Relaxed surfaces of SrGeO3 (P-1)

Miller indices refer to the conventional cell with roughly a = 8.7 Å, b = 9.9 Å, c = 11.1 Å, alpha = 74.0°, beta = 90.0°, gamma = 77.9°. A slab's termination, or an adsorbate's site, needn't be the most stable one. Unless it was free, the lattice is the bulk crystal's, which may come from another functional.

A (10-3) slab (48 Ge, 144 O and 48 Sr atoms), relaxed in r2SCAN:
240
Lattice="9.9558 0 0 -1.4016 26.9811 0 0 0 31.3485" pbc="T T F"
Sr 3.202 22.749 8.222
O 2.132 20.691 8.289
O 1.203 23.976 8.547
O 0.085 5.575 8.562
O 3.042 5.461 8.796
O 5.397 21.536 8.97
Ge 1.547 4.766 9.226
O 1.613 3.027 9.266
O 3.005 18.073 9.305
Ge 2.268 19.702 9.634
Ge 8.654 5.474 9.699
O 6.952 5.759 9.671
O 5.295 16.103 9.659
O 4.906 9.04 9.813
O 7.754 13.494 9.775
Sr 4.697 6.538 10.026
Sr 0.169 13.093 10.037
Ge 0.336 23.788 9.987
Ge 4.472 17.542 10.149
O -1.079 22.776 10.06
O 4.184 23.904 10.106
O 8.79 3.82 10.235
Sr -0.029 1.749 10.335
O 7.805 9.717 10.287
O 0.438 10.801 10.349
O 5.684 18.842 10.325
Sr 6.55 23.51 10.35
Sr 2.721 9.952 10.388
Ge 5.189 20.599 10.385
O 0.839 19.377 10.59
Sr 7.459 15.816 10.746
Ge 6.114 9.704 10.832
O -0.231 25.313 10.796
O 9.175 6.772 10.889
O 3.462 20.377 10.887
Sr 8.682 20.608 10.865
Sr 3.345 2.764 10.973
O 5.706 11.499 10.981
O 2.508 12.878 11
O 1.446 5.073 11.078
Ge 7.01 12.689 11.118
O 1.537 23.159 11.232
O 2.06 7.922 11.299
Sr 4.166 14.613 11.302
Ge 9.08 10.313 11.357
Ge 3.09 24.128 11.409
O 2.55 25.818 11.401
O -0.168 15.063 11.539
Ge 0.874 6.683 11.553
O 6.246 21.289 11.603
O 1.929 0.905 11.725
Sr 6.952 3.749 11.704
O 3.773 17.012 11.691
O 5.434 1.893 11.824
Sr 1.376 17.364 11.804
O 4.655 4.856 11.905
Ge 0.885 26.192 11.876
O 8.349 11.899 11.998
O 6.353 14.017 12.067
O 6.097 9.009 12.413
O 8.958 2.2 12.455
O 5.271 26.43 12.451
Ge 2.415 12.3 12.646
O 7.107 24.199 12.645
O -0.483 9.558 12.85
O 2.893 10.664 12.831
O 6.954 16.886 12.92
O 3.65 23.464 12.918
O -0.475 21.052 13.039
Sr 2.134 21.283 12.962
Ge 5.75 0.83 13.124
Ge 0.198 14.465 13.143
Sr 7.993 7.547 13.222
O 0.791 12.742 13.223
O 0.473 6.682 13.259
O 2.68 3.374 13.377
O 1.735 15.374 13.386
Ge 3.947 4.545 13.456
Ge 6.355 25.516 13.492
O 7.852 4.951 13.63
Sr 4.69 18.176 13.615
O 0.771 25.709 13.553
Sr 0.348 4.303 13.711
O 3.518 13.298 13.683
O -0.301 17.608 13.703
O 2.135 18.756 13.702
Sr 1.742 8.638 13.867
Sr 5.737 22.421 13.875
Ge 8.703 1.437 13.978
Sr -0.679 23.85 13.984
O 7.616 26.654 14.068
Sr 5.147 10.387 14.154
Ge 7.939 17.603 14.157
O 4.511 0.456 14.251
O 6.961 1.556 14.324
O 3.33 6.007 14.276
O 7.417 19.311 14.273
O 4.265 20.582 14.343
Sr 2.137 1.14 14.415
O 8.996 14.439 14.392
Sr 6.541 14.778 14.416
Ge 8.68 20.594 14.506
O 5.219 3.96 14.586
Sr 8.874 11.483 14.635
Ge 2.922 14.767 14.576
O 4.276 15.819 14.682
O 6.1 6.606 14.846
Ge 6.719 4.898 14.924
Ge 0.907 18.391 14.853
O 1.359 22.686 14.894
O 5.545 24.828 14.867
Sr 3.007 25.013 14.9
O 9.763 2.216 15.103
O 3.936 8.554 15.198
O 7.314 9.593 15.153
O 7.916 21.971 15.192
O 6.412 12.497 15.263
Ge 4.425 6.901 15.351
O -0.093 19.722 15.534
O 0.884 10.192 15.682
O 7.67 16.789 15.667
O 8.647 7.259 15.815
Ge 4.129 20.081 15.998
O 2.142 14.484 16.085
O 0.638 5.011 16.156
O 1.24 17.388 16.195
O 4.619 18.427 16.151
O -1.209 24.765 16.245
Sr 5.548 1.968 16.449
Ge 1.835 22.083 16.425
O 3.009 2.153 16.482
O 7.195 4.295 16.454
Ge 7.647 8.59 16.496
O 2.454 20.376 16.502
O 4.278 11.162 16.667
Sr -0.32 15.498 16.713
Ge -0.126 6.387 16.843
Ge 5.632 12.214 16.772
O 3.335 23.021 16.763
Sr 2.014 12.203 16.933
Sr 6.417 25.841 16.933
O 4.289 6.399 17.005
O -0.442 12.542 16.956
O 1.593 25.425 17.025
O 1.137 7.67 17.076
O 5.224 20.974 17.073
O 4.044 26.525 17.097
Ge 0.615 9.378 17.191
Sr 3.407 16.594 17.195
O 0.938 0.327 17.281
Sr 9.233 3.131 17.365
Ge -0.149 25.545 17.371
Sr 2.817 4.56 17.474
Sr 6.812 18.343 17.482
O 6.419 8.225 17.646
O 8.855 9.373 17.646
Sr 8.207 22.678 17.637
Sr 3.864 8.805 17.733
O 5.036 13.684 17.666
O 0.703 22.03 17.718
O 7.784 1.273 17.796
Ge 2.199 1.465 17.856
Ge 4.607 22.437 17.892
O 6.819 11.607 17.963
O 5.874 23.607 17.972
O 7.763 14.239 18.125
Sr 0.561 19.434 18.126
O 8.081 20.299 18.09
Ge 8.356 12.516 18.205
Ge 2.805 26.151 18.225
O 9.029 5.929 18.31
O 4.904 3.517 18.431
Sr 6.42 5.698 18.387
O 1.601 10.095 18.428
O 5.661 16.317 18.518
O 9.037 17.423 18.499
O 1.447 2.782 18.704
Ge 6.14 14.681 18.703
O 3.284 0.551 18.897
O 2.457 17.972 18.935
O -0.404 24.781 18.893
O 2.201 12.964 19.282
O 0.205 15.082 19.351
O 3.899 22.125 19.444
Ge 7.669 0.789 19.472
Sr 7.179 9.617 19.544
O 3.12 25.088 19.524
Sr 1.602 23.232 19.644
O 6.625 26.076 19.624
O 2.308 5.692 19.745
O 4.781 9.969 19.657
O 8.722 11.918 19.809
Ge 7.68 20.298 19.796
O 6.004 1.163 19.948
Ge 5.464 2.854 19.94
Sr 4.388 12.368 20.047
Ge -0.526 16.668 19.992
O 6.494 19.059 20.049
O 7.017 3.823 20.116
Ge 1.545 14.292 20.231
O 6.047 14.103 20.349
O 7.108 21.908 20.27
O 2.848 15.482 20.367
Sr 5.209 24.217 20.375
Sr -0.128 6.373 20.484
O 5.092 6.604 20.462
Ge 2.44 17.277 20.517
O -0.62 20.209 20.46
O 8.785 1.668 20.552
Sr 1.095 11.165 20.603
O 7.715 7.604 20.758
Sr 2.004 3.471 20.999
Ge 3.365 6.382 20.963
O 2.87 8.139 21.024
O 8.116 16.18 20.999
Sr 5.833 17.029 20.961
Sr 8.584 25.232 21.013
O 0.749 17.264 21.061
O -0.236 23.161 21.114
O 4.37 3.077 21.243
Ge 4.082 9.439 21.2
O 9.634 4.205 21.289
Sr 8.385 13.888 21.312
Sr 3.857 20.443 21.323
Ge 8.218 3.194 21.361
O 3.648 17.941 21.536
O 0.8 13.487 21.573
Ge -0.1 21.507 21.649
Ge 6.286 7.279 21.714
O 3.26 10.878 21.689
O 1.602 21.222 21.678
O 5.549 8.908 22.043
Ge 7.008 22.215 22.123
O 6.941 23.954 22.082
O 3.157 5.445 22.378
O 5.512 21.52 22.553
O 7.351 3.005 22.802
O 8.469 21.406 22.787
Sr 5.352 4.232 23.126
O 6.422 6.29 23.06

A (-113) slab (48 Ge, 144 O and 48 Sr atoms), relaxed in r2SCAN with the first 130 atoms held:
240
Lattice="14.5064 0 0 6.8962 18.5225 0 0 0 31.3851" pbc="T T F"
Ge 9.998 11.307 11.926
O 14.328 15.519 11.894
O 0.946 2.191 12.03
O 12.66 3.121 12.202
O 3.552 0.069 12.33
O 17.851 18.453 12.324
O 8.743 15.402 12.453
O 20.457 16.332 12.624
Ge 11.405 7.215 12.729
O 7.074 3.003 12.761
O 10.04 3.365 12.876
O 9.708 6.967 12.942
O 3.273 3.879 13.035
O 6.558 12.867 13.03
O 6.15 8.1 13.137
Sr 5.083 10.466 13.069
Ge 14.176 5.867 13.188
Ge 10.388 15.118 13.189
Sr 8.865 1.138 13.274
O 12.363 5.843 13.343
O 13.861 13.071 13.256
Ge 14.34 14.718 13.429
O 14.519 7.629 13.463
Ge 7.446 16.1 13.455
Sr 5.005 2.046 13.594
O 9.613 11.023 13.589
O 13.226 18.482 13.574
O 2.812 6.728 13.688
O 17.329 9.455 13.734
Sr 15.799 11.472 13.693
Sr 8.394 5.032 13.846
O 11.881 8.593 13.782
Sr 19.228 14.394 13.829
O 8.027 17.759 13.844
Ge 9.79 18.101 13.855
Ge 3.53 5.162 14.165
O 5.293 5.505 14.176
Sr 8.599 8.87 14.191
O 15.946 14.67 14.238
Sr 19.434 18.231 14.174
Sr 12.028 11.791 14.326
O 10.498 13.808 14.286
O 10.509 16.535 14.332
Sr 1.42 2.694 14.426
O 14.601 4.781 14.446
O 18.214 12.241 14.431
Ge 5.874 7.164 14.565
Ge 13.487 8.546 14.591
O 13.308 15.634 14.557
Sr 12.066 3.603 14.746
O 15.464 17.421 14.676
Ge 17.439 8.145 14.831
O 13.966 10.192 14.764
Ge 13.651 17.396 14.831
O 7.171 15.163 14.883
O 3.152 0.862 14.985
O 6.763 10.396 14.99
Sr 8.238 12.797 14.951
O 10.891 1.375 15.144
O 18.119 16.296 15.078
O 13.857 1.738 15.259
Ge 16.422 16.048 15.291
O 7.37 6.931 15.395
O 4.578 7.862 15.567
O 2.873 4.672 15.69
O 9.976 4.81 15.695
O 8.271 1.62 15.818
O 5.478 2.55 15.99
O 13.499 7.744 16.126
Ge 17.829 11.956 16.094
O 16.464 8.106 16.241
O 16.133 11.708 16.307
O 9.697 8.619 16.4
Sr 11.507 15.207 16.434
O 12.982 17.608 16.395
O 12.574 12.841 16.502
Ge 9.916 1.336 16.554
Sr 15.289 5.879 16.639
Ge 6.094 10.608 16.554
O 20.285 17.812 16.621
O 4.281 10.583 16.709
Ge 13.869 0.936 16.794
Ge 6.975 2.318 16.82
O 6.438 12.37 16.829
O 12.755 4.7 16.94
Sr 11.429 6.787 16.959
O 16.037 15.763 16.955
O 9.236 11.469 17.053
O 18.305 13.334 17.147
O 9.247 14.196 17.099
Sr 7.717 16.213 17.059
Sr 4.25 0.612 17.194
O 7.555 3.977 17.209
Ge 9.318 4.32 17.221
Sr 14.818 9.773 17.211
Sr 4.455 4.45 17.539
Ge 9.955 9.903 17.53
O 11.718 10.245 17.541
O 0.968 0.889 17.603
Sr 15.023 13.61 17.556
O 10.027 0.026 17.651
O 10.037 2.754 17.697
Sr 18.452 16.532 17.692
Sr 7.844 7.435 17.791
O 6.519 9.522 17.811
O 10.132 16.981 17.796
O 12.836 1.853 17.922
Ge 12.299 11.904 17.931
O 14.992 3.639 18.042
Ge 5.405 13.286 17.957
Sr 3.984 8.344 18.111
O 5.884 14.933 18.129
O 6.699 1.382 18.248
Ge 13.18 3.614 18.197
Ge 9.357 12.886 18.196
Sr 14.662 17.538 18.316
O 3.141 2.514 18.444
O 9.576 5.603 18.35
O 13.187 15.137 18.355
O 2.809 6.116 18.509
O 5.775 6.478 18.624
Ge 1.444 2.266 18.656
O 13.795 11.672 18.761
O 11.002 12.603 18.932
O 9.297 9.412 19.055
O 16.4 9.551 19.061
O 14.696 6.361 19.183
O 11.903 7.291 19.355
O 5.417 12.485 19.491
Ge 9.747 16.697 19.459
Sr 5.981 12.11 8.297
O 4.721 10.194 8.503
O 4.102 3.582 8.641
O 7.981 10.815 8.583
O 15.332 18.336 8.687
O 18.45 13.522 9.037
O 5.746 0.799 9.29
O 16.411 10.066 9.339
Ge 4.555 2.138 9.43
O 13.723 11.47 9.441
Ge 7.546 0.901 9.639
O 14.299 3.401 9.822
Ge 18.16 10.035 9.789
O 18.451 17.437 9.808
O 3.026 1.392 9.863
O 7.789 2.672 9.871
Sr 13.104 5.425 9.973
Ge 8.067 9.917 10.008
O 7.727 8.216 10.077
Ge 15.25 11.127 10.162
O 6.658 13.494 10.171
O 10.978 1.864 10.34
Sr 19.72 15.421 10.317
O 10.945 4.668 10.44
Sr 9.265 6.406 10.449
Ge 17.715 13.047 10.518
Sr 16.123 16.882 10.519
Sr 2.363 3.705 10.606
Sr 12.459 9.784 10.615
O 15.933 12.726 10.583
Ge 11.71 0.302 10.804
O 3.862 8.622 10.795
O 9.746 9.935 10.81
O 13.483 0.7 10.913
Sr 5.777 7.193 10.898
Sr 12.998 13.503 10.927
Sr 1.591 0.052 10.953
O 5.145 2.905 11.008
O 11.844 7.437 11.049
O 18.276 11.393 11.025
Ge 6.832 3.492 11.129
O 7.233 5.21 11.066
O 7.751 0.173 11.245
Ge 13.95 2.414 11.186
O 7.051 10.766 11.276
Ge 10.979 3.256 11.435
O 9.071 12.696 11.389
Ge 7.295 12.585 11.481
Sr 12.538 17.467 11.513
O 14.866 5.789 11.592
O 14.855 10.185 11.61
O 18.051 14.297 11.674
Sr 16.236 8.167 11.784
O 11.699 11.646 11.806
O 11.477 15.229 11.862
O 8.268 12.775 19.523
Sr 11.119 1.315 19.601
O 8.046 16.358 19.579
O 16.2 13.707 19.712
O 12.489 3.692 19.793
O 19.396 17.819 19.775
Sr 7.207 10.537 19.872
Ge 12.45 15.419 19.904
Ge 16.376 6.226 19.95
O 10.674 15.308 19.996
O 5.098 9.308 20.14
O 12.694 17.238 20.109
Ge 13.406 7.067 20.199
O 1.005 2.045 20.336
O 5.616 4.272 20.319
Ge 6.017 5.99 20.256
O 7.703 6.576 20.377
Sr 11.258 9.43 20.432
O 15.975 16.611 20.36
Sr 7.072 2.288 20.487
O 13.872 8.782 20.472
Sr 6.747 14.501 20.458
O 8.987 0.86 20.59
Ge 15.646 9.179 20.581
O 9.999 18.069 20.575
Sr 10.486 5.777 20.779
O 18.318 15.278 20.802
Sr 7.286 18.22 20.77
Sr 3.584 3.075 20.937
O 1.904 4.813 20.945
Sr 18.129 11.122 20.867
Ge 16.536 14.957 20.867
O 16.377 7.618 21.045
Sr 14.531 12.583 21.068
O 13.087 14.51 21.214
Ge 19.001 16.877 21.223
O 5.122 1.266 21.309
Sr 14.251 4.057 21.412
Ge 11.678 18.087 21.377
O 5.06 6.81 21.514
O 9.823 8.089 21.523
O 13.056 6.08 21.563
O 15.8 10.567 21.577
Ge 16.091 17.969 21.597
Ge 5.303 8.581 21.746
O 20.528 16.534 21.944
Ge 8.294 7.344 21.955
O 17.84 17.938 22.046
O 7.103 8.683 22.095
O 15.802 14.482 22.348
O 8.747 5.899 22.744
O 4.413 9.668 22.698
O 11.764 17.189 22.802
O 15.024 17.81 22.883
Sr 13.764 15.894 23.088

A (011) slab (24 Ge, 72 O and 24 Sr atoms), relaxed in r2SCAN:
120
Lattice="8.6645 0 0 2.0811 12.5755 0 0 0 35.1054" pbc="T T F"
Sr 7.539 8.288 8.021
O 9.968 9.008 8.053
O 5.949 6.767 8.803
O 3.046 6.669 9.097
O 8.896 6.745 9.249
Ge 1.64 7.75 9.208
Sr 9.697 10.994 9.624
O 7.603 9.881 9.746
Ge 4.61 7.092 9.829
O 4.593 8.821 10.234
Sr 7.315 5.798 10.762
O 1.851 8.64 10.768
O 3.07 11.197 10.836
O 4.828 6.162 11.292
Ge 3.372 9.567 11.292
O 7.097 0.07 11.395
Ge 7.228 9.561 11.393
Sr 3.051 4.699 11.943
O 7.179 7.916 11.898
O 5.901 10.637 11.875
Sr 0.754 0.616 12.25
O 9.19 5.281 12.229
O 8.576 10.122 12.504
O 4.606 3.206 12.913
Ge 8.799 11.862 12.881
O 7.519 2.989 13.008
O 3.367 9.138 12.963
O 1.635 2.834 13.074
Sr 9.657 7.815 13.232
Ge 8.995 3.948 13.326
Sr 5.27 7.545 13.519
Ge 5.855 11.265 13.527
O 7.314 12.274 13.791
O 4.534 12.355 13.765
Ge 5.998 3.425 13.877
O 2.882 6.173 13.87
O 10.121 12.089 14.004
O 6.252 5.171 14.216
O 5.716 9.909 14.601
Sr 3.333 1.964 14.749
O 7.729 7.336 14.875
O 8.866 4.542 14.997
Sr 3.227 10.567 15.089
O 5.84 2.577 15.385
Ge 7.524 5.712 15.388
Ge 3.098 5.773 15.528
O 1.486 8.946 15.505
O 4.484 6.886 15.933
Sr 7.457 0.884 16.043
O 3.315 4.152 16.027
Sr 7.545 9.48 16.108
O 1.462 1.609 16.395
O 1.818 6.338 16.69
Ge 1.674 8.092 17
O 7.286 5.375 17.054
O 8.009 11.821 17.077
O 5.17 11.869 17.238
O 2.379 11.77 17.269
Ge 1.615 0.289 17.503
Sr 0.971 3.918 17.478
Sr 5.314 3.853 17.627
Ge 4.67 7.482 17.602
O 5.987 8.577 17.836
O 3.196 8.478 17.868
O 9.022 8.526 18.029
O 7.664 2.397 18.051
Ge 6.692 12.255 18.106
O 4.467 1.433 18.415
O 4.823 6.163 18.711
Sr 9.485 10.867 18.998
O 2.97 3.62 19.078
Sr 7.493 6.887 19.062
O 1.801 0.885 19.173
Ge 3.187 1.998 19.577
O 6.88 11.401 19.6
Ge 7.426 2.06 19.718
O 9.11 5.194 19.72
Sr 5.14 9.78 20.016
O 6.084 3.229 20.109
O 7.22 0.435 20.23
Sr 2.953 5.807 20.356
O 2.65 10.438 20.504
O 8.697 2.6 20.889
O 6.91 8.258 21.101
O 3.403 1.598 21.236
Ge 8.952 4.347 21.229
O 3.832 7.992 21.34
O 9.717 8.073 21.314
Sr 1.015 0.227 21.586
Ge 2.511 9.082 21.578
Ge 5.955 3.824 21.779
Sr 7.374 12.531 21.874
O 4.65 4.938 22.031
O 7.431 4.782 22.098
O 4.999 11.209 22.142
O 1.679 4.566 22.192
Ge 8.231 8.485 22.224
O 8.454 10.225 22.602
O 5.76 2.49 22.877
Sr 5.532 7.156 22.856
Sr 3.234 3.073 23.162
O 2.465 9.71 23.23
O 9.852 12.431 23.207
O 7.853 7.701 23.711
Ge 9.803 10.785 23.712
O 1.457 1.609 23.813
Ge 4.994 10.78 23.813
Sr 7.635 1.973 24.344
O 5.296 9.149 24.27
O 6.515 11.707 24.337
O 3.773 11.526 24.871
Ge 1.675 0.679 25.276
O 9.427 10.466 25.36
Sr 7.334 9.353 25.482
Ge 4.645 0.022 25.897
O 6.053 1.026 25.857
O 3.239 1.103 26.008
O 0.336 1.005 26.302
O 7.062 11.339 27.053
Sr 9.492 12.059 27.085

A (10-1) slab (24 Ge, 72 O and 24 Sr atoms), relaxed in r2SCAN with the first 60 atoms held:
120
Lattice="9.9558 0 0 4.9136 13.2688 0 0 0 30.9165" pbc="T T F"
Ge 12.396 12.146 12.335
O 8.575 6.218 12.415
O 3.84 7.625 12.43
Sr 2.66 2.993 12.461
O 1.25 0.808 12.553
Sr 5.081 9.762 12.622
O 4.737 1.667 12.665
O 4.166 4.844 12.907
Ge 9.743 4.94 12.86
O 7.269 8.543 12.988
O 10.74 12.146 12.996
Ge 5.174 0.401 13.736
Ge 7.611 7.039 13.73
Sr 8.847 10.442 13.678
Sr 6.335 3.664 13.831
O 8.927 3.711 13.767
O 11.007 5.836 13.768
O 10.818 8.754 13.782
O 13.449 12.348 13.78
O 6.686 1.105 14.463
O 6.362 6.131 14.475
O 6.426 10.971 14.545
Ge 10.557 7.31 14.699
O 1.995 2.673 14.843
O 8.914 13.024 14.807
Sr 1.514 0.128 14.923
Sr 3.904 6.623 14.855
O 8.833 7.08 15.084
O 4.356 9.081 15.073
Ge 7.91 0.022 15.178
Ge 5.687 9.959 15.739
O 9.24 0.9 15.843
O 4.763 2.901 15.833
Sr 12.083 9.854 15.993
Sr 9.692 3.358 16.061
O 11.601 7.309 16.074
O 9.595 10.226 16.11
Ge 3.04 2.671 16.218
O 7.234 3.85 16.442
O 12.084 12.279 16.372
O 6.911 8.876 16.454
O 2.779 1.228 17.135
O 2.589 4.145 17.148
O 4.669 6.271 17.15
Sr 7.262 6.317 17.086
O 5.061 10.902 17.136
Ge 5.985 2.943 17.187
Ge 8.423 9.58 17.18
Sr 9.663 12.808 17.238
O 6.327 1.438 17.929
O 7.77 11.104 17.921
O 9.43 5.137 18.01
Ge 3.854 5.041 18.056
Sr 8.516 0.219 18.294
O 8.86 8.315 18.252
O 12.347 9.173 18.363
O 9.756 2.356 18.486
O 5.022 3.763 18.502
Sr 10.936 6.988 18.456
Ge 6.114 11.105 18.581
O 2.658 4.744 7.994
O 4.739 11.187 8.141
O 5.066 6.647 8.408
Ge 4.05 5.336 8.787
O 7.727 11.056 8.895
Sr 10.636 4.764 9.228
Ge 5.975 11.071 9.31
Sr 12.731 11.797 9.262
O 5.219 4.009 9.384
O 8.064 5.291 9.384
Sr 6.849 7.719 9.525
O 10.287 12.321 9.511
Ge 9.04 11.259 10.103
Ge 6.712 4.609 10.233
Sr 5.271 1.451 10.285
O 5.792 9.684 10.348
O 5.658 12.575 10.293
O 2.827 1.477 10.395
O 3.15 5.793 10.389
O 9.667 9.764 10.721
O 5.984 6.031 11.146
Ge 2.06 0.123 11.15
O 7.621 0.168 11.184
O 7.068 3.246 11.259
O 10.488 4.094 11.527
Sr 11.575 8.545 11.543
O 8.159 12.076 11.516
O 12.805 10.646 11.573
Ge 4.287 6.096 11.725
Sr 9.054 1.926 11.984
Sr 4.542 8.055 18.933
Ge 9.309 3.886 19.192
O 5.704 12.604 19.344
Sr 2.022 1.436 19.373
O 3.108 5.888 19.389
O 10.351 11.174 19.401
O 6.528 6.736 19.657
O 5.975 9.813 19.732
O 7.612 3.95 19.771
Ge 11.536 9.859 19.766
O 3.929 0.217 20.196
O 10.447 4.188 20.527
O 10.769 8.504 20.522
O 7.805 0.297 20.569
Sr 8.325 8.53 20.632
O 12.852 10.675 20.624
Ge 6.884 5.372 20.684
Ge 9.47 11.991 20.813
Sr 6.747 2.262 21.391
O 8.223 10.929 21.406
O 5.532 4.69 21.532
O 8.377 5.973 21.533
Ge 12.535 12.179 21.607
Sr 2.96 5.217 21.689
Sr 5.779 11.453 21.654
O 10.783 12.194 22.022
Ge 9.546 4.645 22.129
O 8.53 3.335 22.509
O 13.771 12.063 22.775
O 10.938 5.237 22.922

A (10-1) slab (36 Ge, 108 O and 36 Sr atoms), relaxed in r2SCAN with the first 60 atoms held:
180
Lattice="9.9558 0 0 4.9136 13.2688 0 0 0 37.7615" pbc="T T F"
Ge 5.687 9.959 15.739
O 9.24 0.9 15.843
O 4.763 2.901 15.833
Sr 12.083 9.854 15.993
Sr 9.692 3.358 16.061
O 11.601 7.309 16.074
O 9.595 10.226 16.11
Ge 3.04 2.671 16.218
O 7.234 3.85 16.442
O 12.084 12.279 16.372
O 6.911 8.876 16.454
O 2.779 1.228 17.135
O 2.589 4.145 17.148
O 4.669 6.271 17.15
Sr 7.262 6.317 17.086
O 5.061 10.902 17.136
Ge 5.985 2.943 17.187
Ge 8.423 9.58 17.18
Sr 9.663 12.808 17.238
O 6.327 1.438 17.929
O 7.77 11.104 17.921
O 9.43 5.137 18.01
Ge 3.854 5.041 18.056
Sr 8.516 0.219 18.294
O 8.86 8.315 18.252
O 12.347 9.173 18.363
O 9.756 2.356 18.486
O 5.022 3.763 18.502
Sr 10.936 6.988 18.456
Ge 6.114 11.105 18.581
Ge 9.303 3.867 19.18
Sr 4.481 7.984 19.306
O 10.395 11.209 19.26
O 5.661 12.616 19.275
O 3.07 5.799 19.398
Sr 1.987 1.484 19.467
O 6.557 6.657 19.51
Ge 11.563 9.931 19.705
O 4.176 0.265 19.833
O 7.647 3.867 19.841
O 5.986 9.835 19.751
Sr 5.754 2.164 20.523
O 7.724 0.476 20.627
O 10.355 4.07 20.625
Ge 6.994 5.392 20.581
O 10.747 8.701 20.612
O 12.827 10.827 20.613
Ge 9.431 12.029 20.575
Sr 8.155 8.655 20.676
O 8.506 6.096 21.308
O 8.182 11.122 21.32
O 3.333 2.693 21.39
Ge 12.377 12.301 21.544
O 5.821 4.746 21.652
O 3.815 7.663 21.688
Sr 5.725 11.614 21.7
Sr 3.334 5.118 21.768
O 1.262 0.803 21.918
O 10.653 12.071 21.929
Ge 9.73 5.013 22.023
O 2.518 4.541 8.107
O 4.787 11.188 8.159
O 4.819 6.505 8.495
Ge 3.913 5.12 8.9
O 7.756 11.102 8.92
Sr 10.45 4.507 9.242
O 7.956 5.202 9.337
Ge 6.014 11.037 9.334
Sr 12.769 11.795 9.276
O 5.184 3.851 9.394
Sr 6.668 7.553 9.422
O 10.323 12.274 9.524
Ge 9.058 11.253 10.14
Ge 6.661 4.486 10.244
Sr 5.247 1.373 10.335
O 5.85 9.595 10.299
O 2.778 1.455 10.422
O 5.652 12.466 10.419
O 3.114 5.438 10.563
O 9.648 9.78 10.83
Ge 2.042 0.105 11.213
O 7.596 0.142 11.177
O 5.939 5.891 11.181
O 7.07 3.164 11.288
O 8.198 12.102 11.548
O 10.365 4.004 11.564
Sr 11.551 8.52 11.577
O 12.796 10.618 11.573
Ge 4.258 5.975 11.813
Sr 8.987 1.831 12.21
Ge 12.362 12.117 12.326
O 8.559 6.232 12.402
O 3.845 7.574 12.354
Sr 2.626 3.029 12.47
O 1.277 0.785 12.639
Sr 5.137 9.747 12.574
O 4.745 1.708 12.714
Ge 9.662 4.936 12.862
O 10.746 12.146 13.045
O 4.146 4.836 13.123
O 7.263 8.62 13.13
Sr 8.821 10.476 13.615
O 10.988 5.832 13.696
Ge 7.614 7.064 13.709
O 13.456 12.379 13.735
Ge 5.194 0.426 13.755
Sr 6.275 3.735 13.842
O 8.849 3.75 13.836
O 10.816 8.746 13.8
O 6.752 1.124 14.41
O 6.374 6.159 14.485
O 6.425 10.994 14.564
Ge 10.552 7.28 14.701
O 8.95 13.053 14.837
O 1.964 2.673 14.867
Sr 3.934 6.663 14.874
Sr 1.557 0.116 14.976
O 8.845 7.037 15.083
O 4.342 9.109 15.064
Ge 7.919 0.007 15.178
Ge 2.584 1.696 22.583
O 11.075 5.863 22.697
O 6.571 7.935 22.678
Sr 8.946 1.587 22.785
O 6.466 1.919 22.925
Sr 11.482 8.309 22.888
O 13.452 12.299 22.895
Ge 4.864 7.692 23.06
O 8.992 3.978 23.197
O 9.043 8.812 23.277
O 3.751 0.579 23.352
O 6.568 11.222 23.925
Sr 9.141 11.237 23.92
Ge 5.309 1.277 24.006
O 1.961 2.593 24.026
O 4.6 6.226 23.962
Sr 6.596 4.496 24.146
Ge 7.803 7.908 24.052
O 4.429 9.14 24.066
O 8.154 6.352 24.631
O 11.271 10.136 24.639
O 4.671 2.826 24.716
Ge 5.754 10.035 24.899
O 10.671 13.264 25.047
O 9.225 0.918 25.122
Sr 10.28 5.225 25.187
Sr 12.791 11.943 25.292
Ge 3.055 2.855 25.435
O 11.571 7.398 25.408
O 6.858 8.74 25.36
Sr 6.429 13.14 25.552
Ge 11.158 8.997 25.949
O 7.219 2.87 26.214
O 2.621 4.354 26.188
Sr 3.865 6.452 26.184
O 5.051 10.968 26.197
Ge 8.461 1.598 26.549
O 8.346 11.808 26.474
O 2.907 1.561 26.585
O 9.478 9.081 26.58
O 5.768 5.192 26.932
O 12.302 9.534 27.198
O 7.725 0.248 27.339
O 9.765 2.506 27.342
Sr 5.256 0.331 27.426
O 9.567 5.377 27.462
Ge 8.755 10.486 27.518
Ge 6.359 3.719 27.622
O 5.094 2.698 28.237
Sr 8.749 7.419 28.339
Ge 9.403 3.935 28.428
O 7.461 9.77 28.424
O 10.232 11.121 28.367
Sr 2.648 3.177 28.486
Sr 4.967 10.465 28.52
O 7.661 3.87 28.842
Ge 11.503 9.852 28.862
O 10.598 8.467 29.267
O 10.629 3.784 29.602
O 12.898 10.431 29.654
